Relaxed structures: In0.75Al0.25As0.5P0.5/In0.8125Al0.1875As0.6875P0.3125 on In0.75Al0.25As(001)

Each layer is strained to the substrate's lattice, and an alloy is one quasirandom cell.

A superlattice of the two layers (Al11As30In37P18), relaxed in r2SCAN:
96
Lattice="8.4584 0 0 0 8.4584 0 0 0 34.9462" pbc="T T T"
Al 4.267 0.005 0.697
In 8.425 0.016 0.674
In 4.305 4.223 0.741
In 8.375 4.204 0.774
As 2.219 8.449 2.07
As 6.241 0.119 2.19
As 2.126 4.242 2.177
P 6.323 4.113 2.296
In 6.321 6.321 3.609
In 2.174 2.093 3.655
Al 6.302 2.15 3.658
In 2.145 6.372 3.669
P 8.358 2.119 4.907
P 8.445 6.343 5.007
P 4.344 2.129 5.11
As 4.253 6.337 5.233
In 8.393 0.026 6.369
Al 4.298 0.079 6.42
In 8.444 4.207 6.41
Al 4.251 4.156 6.472
As 2.204 0.029 7.734
P 6.248 0.019 7.767
P 2.219 4.201 7.765
P 6.243 4.213 7.791
In 6.326 2.102 9.242
In 2.176 6.317 9.242
In 6.283 6.36 9.203
In 2.121 2.142 9.285
P 8.437 2.115 10.667
As 8.435 6.338 10.701
As 4.241 2.025 10.831
As 4.255 6.436 10.869
In 8.429 0.065 12.189
In 8.38 4.158 12.183
Al 4.253 0.027 12.258
In 4.294 4.209 12.284
As 2.202 0.035 13.622
As 6.249 0.124 13.724
As 2.079 4.21 13.659
P 6.367 4.113 13.762
In 6.357 6.302 15.103
In 2.095 6.353 15.13
In 2.146 2.126 15.219
Al 6.32 2.18 15.168
P 8.334 2.121 16.484
P 8.45 6.347 16.547
P 4.359 2.242 16.594
As 4.231 6.228 16.644
In 8.398 0.016 17.942
In 4.28 0.055 17.974
Al 4.224 4.182 18.027
In 8.453 4.22 17.973
P 2.205 4.184 19.33
As 2.102 0.041 19.409
As 6.252 4.31 19.473
As 6.348 8.368 19.56
In 2.138 6.284 20.817
In 2.124 2.174 20.928
Al 6.326 6.324 20.922
In 6.341 2.127 20.965
As 4.305 6.347 22.332
As 8.387 6.335 22.286
As 0.007 2.111 22.48
As 4.228 2.104 22.491
In 4.265 4.273 23.936
In 8.423 4.287 23.918
In 0.011 8.389 23.961
In 4.214 8.406 23.979
As 2.107 4.242 25.4
P 2.113 8.43 25.436
As 6.352 4.345 25.515
As 6.339 8.336 25.546
In 2.094 2.085 26.896
In 6.367 2.133 26.935
In 2.127 6.356 26.923
Al 6.333 6.315 26.983
P 4.317 6.236 28.32
P 8.368 6.33 28.251
P 0.007 2.121 28.377
As 4.224 2.214 28.453
In 8.423 8.413 29.729
In 0.015 4.271 29.784
Al 4.21 4.321 29.778
In 4.263 8.369 29.76
P 2.232 4.288 31.135
As 6.229 4.351 31.233
As 2.106 8.419 31.22
As 6.353 8.344 31.321
In 2.171 2.182 32.611
In 6.305 2.134 32.673
In 2.147 6.292 32.745
Al 6.322 6.332 32.725
As 0.02 2.156 34.111
As 8.344 6.298 34.132
As 4.223 2.029 34.243
As 4.356 6.428 34.223
